Relaxed surfaces of Pt3U (P63/mmc)

Miller indices refer to the conventional cell with roughly a = 5.8 Å, c = 4.9 Å. A slab's termination, or an adsorbate's site, needn't be the most stable one. Unless it was free, the lattice is the bulk crystal's, which may come from another functional.

A (0001) slab with O added as an adsorbate (1 O, 12 Pt and 4 U atoms, net moment 4.3 μB), relaxed in RPBE with the first 8 atoms held:
17
Lattice="5.8058 0 0 -2.9029 5.028 0 0 0 22.9643" pbc="T T F"
Pt 1.477 0.852 6.546
Pt 4.329 0.852 6.546
Pt 2.903 3.323 6.546
U 0 3.352 6.517
Pt 0 1.665 8.997
U 2.903 1.676 8.978
Pt -1.461 4.196 8.997
Pt 1.461 4.196 8.997
U 0 3.361 11.427
Pt 1.454 0.849 11.472
Pt 4.352 0.849 11.472
Pt 2.903 3.359 11.474
Pt 0 1.737 13.816
Pt -1.412 4.183 13.815
Pt 1.412 4.183 13.815
U 2.903 1.693 14.223
O 2.903 1.705 16.018

A (0001) slab (12 Pt and 4 U atoms, net moment 6.4 μB), relaxed in RPBE with the first 8 atoms held:
16
Lattice="5.8058 0 0 -2.9029 5.028 0 0 0 22.9643" pbc="T T F"
Pt 1.477 0.852 6.546
Pt 4.329 0.852 6.546
Pt 2.903 3.323 6.546
U 0 3.352 6.517
Pt 0 1.665 8.997
U 2.903 1.676 8.978
Pt -1.461 4.196 8.997
Pt 1.461 4.196 8.997
Pt 1.442 0.831 11.462
Pt 4.365 0.833 11.462
U 0 3.352 11.478
Pt 2.902 3.364 11.462
Pt -0.004 1.705 13.906
U 2.903 1.676 13.947
Pt -1.424 4.179 13.906
Pt 1.428 4.172 13.906

A (0001) slab with OH added as an adsorbate (1 H, 1 O, 12 Pt and 4 U atoms, net moment 5.6 μB), relaxed in RPBE with the first 8 atoms held:
18
Lattice="5.8058 0 0 -2.9029 5.028 0 0 0 22.9643" pbc="T T F"
Pt 1.477 0.852 6.546
Pt 4.329 0.852 6.546
Pt 2.903 3.323 6.546
U 0 3.352 6.517
Pt 0 1.665 8.997
U 2.903 1.676 8.978
Pt -1.461 4.196 8.997
Pt 1.461 4.196 8.997
U 0 3.354 11.438
Pt 1.452 0.84 11.459
Pt 4.352 0.842 11.462
Pt 2.902 3.358 11.454
Pt 0.003 1.714 13.825
Pt -1.421 4.171 13.824
Pt 1.422 4.171 13.825
U 2.903 1.681 14.257
O 2.875 1.768 16.3
H 2.743 2.136 17.186
